Relaxed structures from a DFT study of As on Ge's site next to a vacancy of O in GeO2 (P42/mnm)

They can include metastable forms and reference structures, such as a clean host or a free molecule. Learned potentials proposed many of the starting structures, and made any amorphous part.

A periodic cell (AsGe47O95, charge +3), relaxed in HSE06:
143
Lattice="0 8.8155 8.5845 8.8155 0 -8.5845 0 8.8155 -8.5845" pbc="T T T"
Ge 8.808 8.823 -17.101
O 7.456 7.456 -14.304
O 7.962 9.669 -12.878
O 7.456 7.456 -11.451
Ge 4.406 8.828 -11.445
O 5.751 10.17 -11.449
O 7.461 11.88 -11.449
Ge 8.803 13.225 -11.445
O 7.942 5.229 -10.041
Ge 6.602 6.612 -10.023
O 5.246 7.961 -10.017
O 3.534 9.665 -10.013
O 7.955 9.676 -10.041
Ge 6.609 11.022 -10.026
O 5.267 12.364 -10.025
O 7.966 14.098 -10.013
Ge 8.808 8.823 -8.654
O 7.47 3.049 -8.594
Ge 4.425 4.391 -8.561
Ge 8.812 4.411 -8.59
O 5.756 5.756 -8.589
O 3.073 7.458 -8.569
O 7.464 7.468 -8.598
Ge 4.405 8.819 -8.581
O 1.347 10.167 -8.572
O 5.766 10.161 -8.576
O 3.06 11.875 -8.582
O 7.47 11.865 -8.576
Ge 4.425 13.206 -8.609
Ge 8.812 13.226 -8.58
O 5.756 14.571 -8.582
O 7.464 16.284 -8.572
O 7.966 5.282 -7.157
Ge 2.211 6.605 -7.157
Ge 6.607 6.619 -7.164
O 7.978 9.653 -7.156
Ge 6.629 11.002 -7.17
O 7.956 0.86 -7.129
Ge 6.61 2.206 -7.145
O 5.268 3.548 -7.146
O 3.562 5.254 -7.143
O 0.856 7.96 -7.129
O 5.28 7.989 -7.137
O 3.586 9.69 -7.13
Ge 2.204 11.029 -7.148
O 5.278 12.354 -7.131
O 7.942 14.045 -7.13
Ge 6.602 15.427 -7.148
Ge 4.365 13.266 -5.775
O 5.751 1.355 -5.721
O 3.039 3.038 -5.727
O 7.461 3.065 -5.721
Ge 4.408 4.407 -5.718
Ge 8.803 4.41 -5.726
O 1.361 5.765 -5.722
O 5.778 5.777 -5.727
O 3.051 7.455 -5.722
O 7.474 7.538 -5.714
Ge 0.001 8.815 -5.706
Ge 4.364 8.765 -5.712
O 1.359 10.175 -5.719
O 3.068 11.893 -5.719
O 5.738 14.563 -5.719
O 5.844 10.154 -5.619
O 7.478 11.787 -5.619
Ge 6.609 2.206 -4.293
O 0.869 3.562 -4.293
O 5.256 3.56 -4.293
O 3.554 5.262 -4.293
O 7.968 5.287 -4.293
Ge 2.206 6.609 -4.293
Ge 6.622 6.61 -4.293
O 5.254 7.947 -4.293
O 0.859 7.957 -4.293
O 3.572 9.681 -4.293
Ge 2.189 11.036 -4.293
As 6.424 11.208 -4.293
O 0.856 12.393 -4.293
O 5.223 12.408 -4.293
O 3.562 14.069 -4.293
O 7.95 14.059 -4.293
Ge 2.25 15.381 -4.293
Ge 6.596 15.442 -4.293
O 5.238 16.775 -4.293
O 5.844 10.153 -2.967
O 7.478 11.787 -2.967
O 3.039 3.038 -2.859
Ge 4.408 4.407 -2.868
Ge 0.051 4.452 -2.874
O 1.361 5.765 -2.864
O 5.778 5.777 -2.859
O 3.051 7.455 -2.864
O 7.474 7.538 -2.872
Ge 0.001 8.814 -2.88
Ge 4.363 8.765 -2.874
O 1.359 10.175 -2.867
O 3.068 11.893 -2.867
O 1.336 14.612 -2.868
O 5.738 14.563 -2.867
O 3.019 16.295 -2.868
Ge 4.365 13.266 -2.812
O 0.856 7.96 -1.457
O 3.586 9.69 -1.456
O 5.278 12.353 -1.455
Ge 2.196 2.208 -1.422
O 0.827 3.536 -1.449
O 3.562 5.254 -1.443
Ge 2.211 6.605 -1.429
Ge 6.608 6.619 -1.422
O 5.28 7.989 -1.449
O 7.978 9.653 -1.43
Ge 2.204 11.029 -1.438
Ge 6.629 11.002 -1.416
O 0.855 12.385 -1.433
O 3.553 14.078 -1.402
Ge 2.229 15.402 -1.409
O 0.891 16.74 -1.333
O 1.358 5.743 -0.017
O 3.072 7.458 -0.017
Ge 4.405 8.819 -0.006
O 1.347 10.167 -0.014
O 5.767 10.161 -0.01
O 3.06 11.875 -0.004
O 1.358 14.559 0.016
O 0.891 7.925 1.331
O 0.855 3.569 1.431
O 3.553 5.263 1.4
Ge 2.229 6.587 1.407
O 5.246 7.961 1.431
O 3.534 9.665 1.427
Ge 2.196 11.024 1.421
O 0.827 12.351 1.447
Ge 0.114 8.702 2.704
O 1.336 5.797 2.866
O 3.019 7.48 2.866
Ge 4.406 8.828 2.859
O 1.277 10.157 2.871
Ge 0.051 13.268 2.872
O 0.72 8.096 4.291
O 3.529 9.663 4.291
Ge 2.206 11.009 4.291
O 1.277 10.157 5.712
Ge 0.114 8.702 5.879

A periodic cell (AsGe47O95, charge +1), relaxed in HSE06:
143
Lattice="0 8.8155 8.5845 8.8155 0 -8.5845 0 8.8155 -8.5845" pbc="T T T"
O 7.521 7.478 -14.34
Ge 8.666 8.966 -14.204
Ge 6.621 6.614 -12.875
O 5.285 7.971 -12.88
O 7.909 9.722 -12.789
O 7.467 7.469 -11.442
Ge 4.411 8.813 -11.444
Ge 8.813 8.818 -11.402
O 5.737 10.183 -11.427
O 7.449 11.895 -11.427
O 7.959 5.259 -10.019
Ge 6.611 6.606 -10.013
O 5.252 7.953 -10.005
O 3.548 9.662 -10.016
O 7.956 9.676 -9.996
Ge 6.597 11.034 -10.005
O 5.248 12.383 -10.017
O 7.97 14.083 -10.016
O 7.474 3.049 -8.579
O 5.762 5.742 -8.585
O 3.015 7.482 -8.559
O 7.459 7.464 -8.582
Ge 4.415 8.834 -8.584
Ge 8.81 8.821 -8.569
O 5.757 10.172 -8.576
O 7.459 11.875 -8.576
Ge 8.797 13.216 -8.584
As 0.134 8.682 -8.544
O 3.613 5.203 -7.162
O 7.962 5.258 -7.154
Ge 2.362 6.454 -7.171
Ge 6.617 6.605 -7.155
O 5.244 7.949 -7.156
O 3.561 9.687 -7.158
Ge 2.208 11.04 -7.169
O 7.944 14.07 -7.158
Ge 6.591 15.423 -7.169
O 7.929 0.886 -7.1
Ge 6.607 2.209 -7.133
O 5.279 3.537 -7.148
O 7.96 9.671 -7.145
Ge 6.611 11.02 -7.143
O 5.264 12.368 -7.141
O 1.311 5.83 -5.783
O 2.986 7.505 -5.783
O 1.337 10.11 -5.755
O 5.741 1.366 -5.694
O 3.068 3.056 -5.724
O 7.45 3.075 -5.694
Ge 4.433 4.383 -5.703
Ge 8.814 4.411 -5.719
O 5.76 5.748 -5.724
O 7.459 7.466 -5.726
Ge 4.414 8.834 -5.733
O 5.767 10.16 -5.714
O 3.043 11.858 -5.721
O 7.471 11.865 -5.714
Ge 4.414 13.218 -5.722
Ge 8.797 13.217 -5.733
O 5.774 14.589 -5.721
Ge 6.568 2.248 -4.263
O 0.868 3.582 -4.308
O 5.245 3.571 -4.269
O 3.533 5.283 -4.32
O 7.971 5.268 -4.286
Ge 2.169 6.647 -4.313
Ge 6.613 6.615 -4.297
O 5.234 7.948 -4.308
O 0.809 8.007 -4.313
O 3.552 9.67 -4.298
O 7.971 9.661 -4.287
Ge 2.202 11.011 -4.291
Ge 6.623 11.008 -4.278
O 0.845 12.346 -4.295
O 5.273 12.358 -4.29
O 3.566 14.065 -4.299
O 7.961 14.079 -4.298
Ge 2.212 15.42 -4.302
O 3.057 3.069 -2.873
Ge 0.005 4.412 -2.864
Ge 4.379 4.437 -2.855
O 1.331 5.786 -2.882
O 5.747 5.759 -2.873
O 3.029 7.485 -2.882
O 7.452 7.471 -2.866
Ge 4.404 8.81 -2.864
O 1.347 10.165 -2.857
O 3.059 11.871 -2.863
Ge 0.003 13.22 -2.86
Ge 4.416 13.215 -2.87
O 1.375 14.545 -2.871
O 5.761 14.572 -2.863
O 3.086 16.256 -2.871
O 5.798 10.131 -2.844
O 7.5 11.834 -2.844
O 5.285 12.346 -1.451
Ge 2.229 15.402 -1.451
O 0.895 16.736 -1.513
Ge 2.217 2.225 -1.444
O 0.867 3.575 -1.438
O 3.538 5.278 -1.437
Ge 2.198 6.618 -1.436
Ge 6.591 6.599 -1.444
O 5.241 7.949 -1.438
O 0.851 7.965 -1.416
O 3.556 9.673 -1.435
Ge 2.21 11.02 -1.429
Ge 6.646 10.986 -1.407
O 0.863 12.379 -1.421
O 3.569 14.063 -1.416
O 8.041 9.59 -1.336
O 1.382 1.392 -0.021
O 3.071 3.081 -0.005
Ge 0.003 4.409 -0.002
Ge 4.404 4.412 0.003
O 5.735 5.744 -0.005
O 1.349 5.761 -0.002
O 7.424 7.434 -0.021
O 3.055 7.467 -0.002
Ge 4.407 8.813 -0.002
O 1.352 10.172 0.003
O 5.767 10.157 0.005
O 3.074 11.869 0
Ge 4.464 13.167 -0.026
O 1.334 14.617 0.026
O 0.849 3.551 1.435
O 3.557 5.259 1.44
Ge 2.207 6.609 1.428
O 0.854 7.962 1.433
O 5.265 7.967 1.435
O 3.558 9.669 1.431
Ge 2.211 11.014 1.43
O 0.867 12.387 1.428
O 1.355 5.752 2.86
O 3.064 7.461 2.86
Ge 0.006 8.81 2.861
Ge 4.405 8.818 2.866
O 1.35 10.172 2.859
O 0.862 7.954 4.282
O 3.548 9.66 4.298
Ge 2.201 11.018 4.287
Ge 0.013 8.803 5.711
O 1.345 10.179 5.718

A periodic cell (AsGe47O95, charge -1), relaxed in HSE06:
143
Lattice="0 8.8155 8.5845 8.8155 0 -8.5845 0 8.8155 -8.5845" pbc="T T T"
O 7.44 7.487 -14.293
Ge 8.809 8.813 -14.313
Ge 6.606 6.615 -12.866
O 5.256 7.965 -12.864
O 7.968 9.671 -12.884
O 7.956 5.264 -12.849
O 5.763 10.173 -11.451
O 7.461 11.87 -11.478
O 7.477 7.465 -11.446
Ge 4.401 8.81 -11.434
O 7.871 14.068 -10.137
O 7.963 5.266 -10.009
Ge 6.614 6.624 -10.012
O 5.316 8.005 -10.023
O 3.596 9.725 -10.023
O 7.974 9.68 -10.022
Ge 6.634 11.044 -10.036
O 5.271 12.383 -10.022
O 7.465 3.059 -8.584
O 5.764 5.767 -8.584
O 7.48 7.472 -8.584
O 3.184 7.594 -8.585
Ge 4.47 8.879 -8.585
O 5.8 10.21 -8.585
O 7.498 11.908 -8.584
O 7.462 16.257 -8.584
Ge 2.199 6.608 -7.28
O 7.947 0.862 -7.157
Ge 6.609 2.203 -7.155
O 5.268 3.541 -7.157
O 3.565 5.233 -7.17
O 7.963 5.266 -7.16
Ge 6.614 6.625 -7.157
O 0.824 7.974 -7.17
Ge 2.215 11.023 -7.157
O 5.316 8.005 -7.147
O 3.596 9.725 -7.147
O 7.974 9.68 -7.147
Ge 6.634 11.044 -7.133
O 5.271 12.383 -7.147
Ge 6.602 15.42 -7.137
O 7.872 14.068 -7.032
O 3.05 7.459 -5.778
O 5.752 1.346 -5.724
O 3.078 3.034 -5.709
O 7.462 3.056 -5.731
Ge 4.403 4.403 -5.728
O 1.345 5.754 -5.747
O 5.753 5.766 -5.737
O 7.477 7.465 -5.723
Ge 4.4 8.81 -5.735
O 1.357 10.163 -5.737
O 5.763 10.173 -5.718
O 3.056 11.886 -5.723
O 7.46 11.87 -5.691
Ge 4.404 13.233 -5.714
O 5.713 14.602 -5.695
O 3.555 0.85 -4.279
Ge 2.205 2.2 -4.282
Ge 6.606 2.2 -4.299
O 0.854 3.55 -4.264
O 5.262 3.562 -4.299
O 3.544 5.26 -4.31
O 7.956 5.264 -4.32
Ge 2.203 6.612 -4.339
Ge 6.606 6.615 -4.303
O 0.85 7.953 -4.31
O 5.256 7.964 -4.305
O 3.555 9.665 -4.305
O 7.968 9.671 -4.285
Ge 2.205 11.016 -4.303
Ge 6.606 11.015 -4.285
O 0.854 12.366 -4.32
O 5.262 12.378 -4.285
O 3.544 14.075 -4.275
Ge 2.203 15.428 -4.246
O 3.056 3.071 -2.862
Ge 4.404 4.417 -2.871
O 1.353 5.763 -2.871
O 5.713 5.786 -2.89
O 3.054 7.464 -2.881
O 7.44 7.487 -2.876
Ge 0.008 8.813 -2.871
Ge 4.4 8.809 -2.87
Ge 8.809 8.813 -2.856
O 1.377 10.122 -2.89
O 5.752 10.161 -2.861
O 3.078 11.85 -2.876
O 7.462 11.871 -2.854
Ge 0.005 13.23 -2.893
Ge 4.403 13.218 -2.856
Ge 0.003 4.413 -2.849
O 1.345 14.57 -2.837
O 5.753 14.582 -2.848
O 3.05 16.275 -2.807
O 0.843 12.281 -1.553
Ge 2.215 2.208 -1.428
O 0.857 3.557 -1.425
O 3.553 5.265 -1.434
Ge 2.203 6.612 -1.442
Ge 6.602 6.604 -1.448
O 0.856 7.962 -1.434
O 5.255 7.96 -1.433
O 3.551 9.664 -1.433
O 7.947 9.677 -1.428
Ge 2.195 11.012 -1.448
Ge 6.609 11.018 -1.43
O 5.268 12.357 -1.428
O 3.564 14.049 -1.414
O 0.824 16.789 -1.414
Ge 2.2 15.425 -1.305
O 1.357 1.358 0
O 3.062 3.074 0
Ge 0.002 4.411 0
Ge 4.415 4.417 0
O 1.352 5.762 0
O 5.75 5.76 0
O 3.054 7.464 0
Ge 0.007 8.824 0
Ge 4.402 8.812 0
Ge 8.794 8.826 0
O 1.351 10.159 0
O 5.753 10.162 0
O 3.032 11.872 0
Ge 4.417 13.204 0
As 0.044 13.269 0
O 0.857 3.557 1.425
O 3.553 5.265 1.434
Ge 2.203 6.612 1.442
O 0.856 7.962 1.434
O 5.255 7.96 1.433
O 3.551 9.664 1.433
Ge 2.195 11.012 1.448
O 0.843 12.281 1.553
Ge 0.003 4.413 2.849
O 1.353 5.763 2.871
O 3.054 7.464 2.881
Ge 0.008 8.813 2.871
Ge 4.4 8.81 2.87
O 1.377 10.122 2.89
Ge 0.005 13.23 2.894
O 0.85 7.953 4.31
O 1.357 10.162 5.737

A periodic cell (AsGe47O95, charge +3), relaxed in DD-r2SCAN (24.9% exact exchange):
143
Lattice="0 8.7384 8.5328 8.7384 0 -8.5328 0 8.7384 -8.5328" pbc="T T T"
Ge 8.731 8.746 -16.996
O 7.394 7.394 -14.216
Ge 6.538 6.568 -12.799
O 7.889 9.588 -12.799
O 7.394 7.394 -11.381
Ge 4.366 8.75 -11.375
O 5.697 10.078 -11.379
O 7.398 11.78 -11.379
Ge 8.727 13.11 -11.375
O 7.868 5.185 -9.979
Ge 6.544 6.554 -9.961
O 5.203 7.889 -9.956
O 3.499 9.584 -9.952
O 7.883 9.594 -9.979
Ge 6.551 10.925 -9.966
O 5.223 12.253 -9.963
O 7.893 13.978 -9.952
Ge 8.731 8.746 -8.601
Ge 4.386 13.09 -8.555
O 7.407 3.026 -8.54
Ge 4.386 4.352 -8.509
Ge 8.735 4.372 -8.536
O 5.702 5.703 -8.536
O 3.048 7.395 -8.514
O 7.401 7.405 -8.545
Ge 4.366 8.742 -8.528
O 1.333 10.075 -8.519
O 5.713 10.07 -8.524
O 3.036 11.774 -8.528
O 7.407 11.764 -8.524
Ge 8.735 13.111 -8.528
O 5.702 14.441 -8.528
O 7.401 16.144 -8.519
O 7.883 0.855 -7.085
Ge 6.551 2.187 -7.099
O 5.223 3.515 -7.101
O 3.528 5.211 -7.099
O 7.893 5.24 -7.113
Ge 2.191 6.547 -7.111
Ge 6.549 6.561 -7.12
O 0.851 7.888 -7.084
O 5.237 7.917 -7.092
O 3.553 9.608 -7.085
O 7.905 9.571 -7.113
Ge 2.184 10.932 -7.103
Ge 6.571 10.906 -7.128
O 5.235 12.242 -7.084
O 7.868 13.923 -7.085
Ge 6.544 15.292 -7.103
O 5.697 1.34 -5.685
O 3.015 3.014 -5.691
O 7.398 3.042 -5.685
Ge 4.369 4.369 -5.682
Ge 8.727 4.372 -5.69
O 1.345 5.711 -5.685
O 5.724 5.724 -5.691
O 3.027 7.393 -5.685
O 7.411 7.477 -5.675
Ge 0.001 8.737 -5.67
Ge 4.328 8.691 -5.677
O 1.344 10.083 -5.683
O 3.042 11.791 -5.683
Ge 4.324 13.152 -5.735
O 5.685 14.434 -5.683
O 5.792 10.062 -5.583
O 7.415 11.685 -5.583
Ge 6.551 2.187 -4.266
O 0.863 3.528 -4.266
O 5.212 3.526 -4.266
O 3.521 5.218 -4.266
O 7.896 5.244 -4.266
Ge 2.187 6.552 -4.266
Ge 6.561 6.552 -4.266
O 0.853 7.885 -4.266
O 5.21 7.875 -4.266
O 3.54 9.601 -4.266
Ge 2.17 10.938 -4.266
As 6.369 11.108 -4.266
O 0.851 12.282 -4.266
O 5.178 12.299 -4.266
O 7.875 13.937 -4.266
O 3.523 13.953 -4.266
Ge 2.219 15.257 -4.266
O 5.194 16.626 -4.266
Ge 0.047 4.41 -2.855
O 7.411 7.477 -2.857
Ge 0.001 8.737 -2.862
Ge 4.328 8.691 -2.855
O 5.792 10.062 -2.949
O 7.415 11.685 -2.949
O 3.015 3.014 -2.84
Ge 4.369 4.369 -2.849
O 1.345 5.711 -2.846
O 5.724 5.724 -2.84
O 3.027 7.393 -2.846
O 1.344 10.083 -2.848
O 3.042 11.791 -2.849
Ge 4.324 13.152 -2.796
O 5.685 14.434 -2.849
O 1.321 14.482 -2.848
O 2.995 16.156 -2.848
Ge 2.177 2.19 -1.412
O 0.821 3.501 -1.439
O 3.528 5.211 -1.432
Ge 2.191 6.547 -1.421
Ge 6.549 6.561 -1.412
O 0.851 7.888 -1.447
O 5.237 7.917 -1.439
O 3.553 9.608 -1.446
O 7.905 9.571 -1.419
Ge 2.184 10.932 -1.429
Ge 6.571 10.906 -1.404
O 5.235 12.242 -1.447
O 0.85 12.274 -1.423
O 3.52 13.957 -1.392
Ge 2.209 15.267 -1.397
O 0.885 16.591 -1.322
O 1.343 5.69 -0.017
O 3.048 7.395 -0.017
Ge 4.366 8.742 -0.004
O 1.333 10.075 -0.012
O 5.713 10.07 -0.007
O 3.036 11.774 -0.003
O 1.343 14.428 0.019
O 0.885 7.853 1.324
O 0.85 3.535 1.424
O 3.52 5.219 1.393
Ge 2.209 6.529 1.399
O 5.203 7.889 1.424
O 3.499 9.584 1.42
Ge 2.177 10.928 1.413
O 0.821 12.24 1.44
Ge 0.115 8.623 2.69
O 1.321 5.743 2.849
O 2.995 7.417 2.849
Ge 4.366 8.75 2.843
O 1.262 10.065 2.858
Ge 0.047 13.148 2.856
O 0.727 8.011 4.267
O 3.494 9.58 4.267
Ge 2.186 10.915 4.267
O 1.262 10.065 5.676
Ge 0.115 8.623 5.844

A periodic cell (AsGe47O95, charge +1), relaxed in DD-r2SCAN (24.9% exact exchange):
143
Lattice="0 8.7384 8.5328 8.7384 0 -8.5328 0 8.7384 -8.5328" pbc="T T T"
O 7.456 7.415 -14.255
Ge 8.596 8.881 -14.126
Ge 6.56 6.556 -12.799
O 5.24 7.899 -12.804
O 7.84 9.637 -12.72
O 7.403 7.407 -11.375
Ge 4.371 8.737 -11.377
O 5.684 10.091 -11.361
O 7.386 11.793 -11.361
Ge 8.735 8.742 -11.337
O 7.886 5.217 -9.96
Ge 6.553 6.55 -9.954
O 3.513 9.581 -9.957
O 5.204 12.272 -9.958
O 7.896 13.964 -9.957
O 5.208 7.883 -9.947
O 7.882 9.594 -9.939
Ge 6.54 10.937 -9.947
O 7.41 3.027 -8.529
O 5.708 5.691 -8.534
O 2.994 7.418 -8.51
O 7.396 7.403 -8.532
As 0.137 8.601 -8.478
Ge 8.732 8.744 -8.519
Ge 4.375 8.757 -8.534
O 5.703 10.081 -8.527
O 7.396 11.774 -8.527
Ge 8.72 13.102 -8.534
O 7.859 0.879 -7.065
Ge 6.548 2.191 -7.095
O 5.233 3.505 -7.107
O 3.576 5.162 -7.121
O 7.889 5.216 -7.112
Ge 2.333 6.405 -7.131
Ge 6.558 6.549 -7.113
O 5.2 7.878 -7.114
O 3.526 9.605 -7.118
O 7.887 9.59 -7.103
Ge 2.188 10.943 -7.127
Ge 6.553 10.924 -7.102
O 5.219 12.258 -7.101
O 7.871 13.951 -7.118
Ge 6.533 15.289 -7.127
O 5.689 1.351 -5.664
O 3.042 3.033 -5.692
O 7.387 3.049 -5.664
Ge 4.391 4.347 -5.672
Ge 8.736 4.373 -5.687
O 5.706 5.696 -5.692
O 1.295 5.777 -5.75
O 2.961 7.443 -5.75
O 7.395 7.405 -5.692
Ge 4.373 8.757 -5.7
O 1.323 10.021 -5.723
O 5.712 10.07 -5.682
O 3.019 11.758 -5.688
O 7.407 11.765 -5.682
Ge 4.374 13.103 -5.689
Ge 8.72 13.104 -5.7
O 5.719 14.458 -5.688
O 0.862 3.549 -4.284
O 3.497 5.241 -4.296
O 7.897 5.225 -4.263
Ge 2.15 6.589 -4.287
Ge 6.554 6.558 -4.273
O 0.806 7.932 -4.288
O 5.189 7.877 -4.284
O 3.518 9.589 -4.274
O 7.897 9.58 -4.261
Ge 2.182 10.916 -4.266
Ge 6.564 10.913 -4.255
O 0.839 12.237 -4.271
O 5.229 12.248 -4.266
O 3.531 13.946 -4.274
O 7.888 13.959 -4.274
Ge 2.191 15.286 -4.277
Ge 6.512 2.227 -4.241
O 5.2 3.538 -4.247
O 3.031 3.045 -2.857
O 1.317 5.733 -2.865
O 5.694 5.707 -2.857
O 3.006 7.422 -2.865
Ge 4.377 13.099 -2.853
O 1.358 14.418 -2.854
O 3.059 16.119 -2.854
Ge 0.004 4.373 -2.848
Ge 4.34 4.398 -2.84
O 7.389 7.41 -2.85
Ge 4.365 8.734 -2.848
O 5.743 10.041 -2.828
O 1.332 10.074 -2.842
O 7.436 11.733 -2.828
O 3.034 11.77 -2.847
Ge 0.001 13.105 -2.844
O 5.706 14.443 -2.847
O 0.887 16.59 -1.497
Ge 2.194 2.204 -1.436
O 0.861 3.541 -1.43
O 3.504 5.234 -1.43
Ge 6.534 6.544 -1.436
Ge 2.178 6.561 -1.428
O 0.845 7.894 -1.41
O 5.197 7.878 -1.43
O 3.522 9.591 -1.427
Ge 2.189 10.924 -1.422
Ge 6.59 10.887 -1.4
O 5.241 12.236 -1.443
O 0.856 12.269 -1.414
O 3.534 13.943 -1.409
Ge 2.209 15.268 -1.444
O 7.967 9.509 -1.323
O 1.361 1.376 -0.021
O 3.044 3.054 -0.007
Ge 0.002 4.371 -0.003
Ge 4.365 4.373 0.001
O 1.334 5.708 -0.003
O 5.684 5.695 -0.007
O 3.03 7.405 -0.003
O 7.362 7.378 -0.021
Ge 4.367 8.736 -0.003
O 1.335 10.081 0.001
O 5.711 10.066 0.004
O 3.047 11.768 -0.002
Ge 4.423 13.054 -0.027
O 1.321 14.483 0.023
O 0.844 3.518 1.425
O 3.522 5.217 1.429
Ge 2.186 6.553 1.418
O 0.848 7.89 1.424
O 5.22 7.894 1.425
O 3.522 9.588 1.421
Ge 2.189 10.919 1.419
O 0.86 12.277 1.418
O 1.339 5.7 2.841
O 3.039 7.399 2.841
Ge 0.005 8.734 2.845
Ge 4.365 8.741 2.846
O 1.334 10.081 2.841
O 0.855 7.883 4.258
O 3.513 9.58 4.27
Ge 2.18 10.923 4.26
Ge 0.01 8.728 5.681
O 1.328 10.088 5.683

A periodic cell (AsGe47O95, charge -1), relaxed in DD-r2SCAN (24.9% exact exchange):
143
Lattice="0 8.7384 8.5328 8.7384 0 -8.5328 0 8.7384 -8.5328" pbc="T T T"
O 7.379 7.421 -14.208
Ge 8.733 8.734 -14.227
O 7.883 5.219 -12.772
Ge 6.548 6.556 -12.789
O 5.213 7.891 -12.785
O 7.896 9.587 -12.807
O 7.415 7.401 -11.377
Ge 4.361 8.731 -11.363
O 5.71 10.079 -11.382
O 7.397 11.766 -11.411
O 7.792 13.939 -10.077
Ge 6.556 6.565 -9.952
O 5.274 7.933 -9.961
O 3.564 9.644 -9.961
O 7.902 9.597 -9.961
Ge 6.577 10.947 -9.977
O 5.228 12.272 -9.961
O 7.891 5.221 -9.949
O 7.402 3.033 -8.532
O 5.712 5.712 -8.532
O 7.418 7.407 -8.532
O 3.162 7.532 -8.532
Ge 4.434 8.804 -8.532
O 5.751 10.12 -8.532
O 7.439 11.809 -8.532
O 7.401 16.115 -8.532
Ge 2.177 6.546 -7.247
O 7.876 0.854 -7.114
Ge 6.551 2.182 -7.112
O 5.223 3.507 -7.113
O 3.532 5.191 -7.127
O 7.891 5.221 -7.116
Ge 6.556 6.565 -7.113
O 0.822 7.901 -7.127
O 5.274 7.933 -7.104
O 3.564 9.644 -7.104
O 7.902 9.597 -7.103
Ge 2.195 10.926 -7.113
Ge 6.577 10.947 -7.087
O 5.228 12.272 -7.104
Ge 6.542 15.284 -7.094
O 7.792 13.939 -6.988
O 5.699 1.33 -5.69
O 3.052 3.01 -5.676
O 7.399 3.03 -5.696
Ge 4.364 4.365 -5.694
O 1.33 5.699 -5.719
O 5.7 5.712 -5.702
O 3.026 7.396 -5.746
O 7.414 7.401 -5.687
Ge 4.361 8.731 -5.701
O 1.342 10.07 -5.702
O 5.71 10.079 -5.682
O 3.031 11.784 -5.687
O 7.397 11.766 -5.654
Ge 4.365 13.115 -5.678
O 5.658 14.471 -5.659
O 3.522 0.844 -4.252
Ge 2.186 2.18 -4.256
Ge 6.547 2.178 -4.274
O 5.217 3.527 -4.274
O 3.509 5.215 -4.285
O 7.883 5.219 -4.293
Ge 2.183 6.553 -4.317
Ge 6.548 6.556 -4.276
O 0.845 7.879 -4.285
O 5.213 7.891 -4.28
O 3.522 9.582 -4.28
O 7.896 9.587 -4.258
Ge 2.186 10.918 -4.276
Ge 6.547 10.916 -4.258
O 0.849 12.253 -4.293
O 5.217 12.265 -4.258
O 0.849 3.515 -4.239
O 3.509 13.953 -4.247
Ge 2.183 15.291 -4.215
Ge 4.365 4.377 -2.854
O 1.339 5.708 -2.856
O 5.658 5.733 -2.873
O 3.03 7.399 -2.865
O 7.379 7.421 -2.857
Ge 0.007 8.734 -2.854
Ge 4.361 8.731 -2.853
O 1.363 10.028 -2.873
O 3.052 11.749 -2.857
Ge 0.004 13.112 -2.875
O 3.031 3.046 -2.845
Ge 0.003 4.373 -2.833
Ge 8.733 8.734 -2.838
O 5.699 10.068 -2.842
O 7.399 11.769 -2.836
Ge 4.364 13.103 -2.838
O 1.33 14.438 -2.813
O 5.7 14.45 -2.83
O 3.026 16.134 -2.786
O 0.831 12.162 -1.545
Ge 2.195 2.188 -1.419
O 0.852 3.523 -1.416
O 3.518 5.22 -1.425
Ge 6.542 6.546 -1.438
Ge 2.183 6.553 -1.434
O 0.851 7.888 -1.425
O 5.211 7.887 -1.424
O 3.518 9.581 -1.424
O 7.876 9.593 -1.419
Ge 2.176 10.912 -1.438
Ge 6.551 10.921 -1.42
O 5.223 12.245 -1.418
O 3.532 13.93 -1.405
O 0.822 16.64 -1.405
Ge 2.177 15.285 -1.285
O 1.342 1.343 0
O 3.038 3.049 0
Ge 0.002 4.372 0
Ge 4.375 4.376 0
O 1.338 5.707 0
O 5.695 5.707 0
O 3.03 7.4 0
Ge 0.007 8.745 0
Ge 4.364 8.733 0
Ge 8.719 8.747 0
O 1.338 10.064 0
O 5.7 10.069 0
O 3.007 11.77 0
As 0.041 13.149 0.001
Ge 4.377 13.089 0
O 0.852 3.523 1.417
O 3.518 5.22 1.426
Ge 2.183 6.553 1.435
O 0.851 7.888 1.426
O 5.211 7.887 1.425
O 3.518 9.581 1.425
Ge 2.176 10.912 1.439
O 0.831 12.162 1.545
Ge 0.003 4.373 2.833
O 1.339 5.708 2.857
O 3.03 7.399 2.866
Ge 0.007 8.734 2.855
Ge 4.361 8.731 2.854
O 1.363 10.028 2.874
Ge 0.004 13.112 2.876
O 0.845 7.879 4.286
O 1.342 10.07 5.703
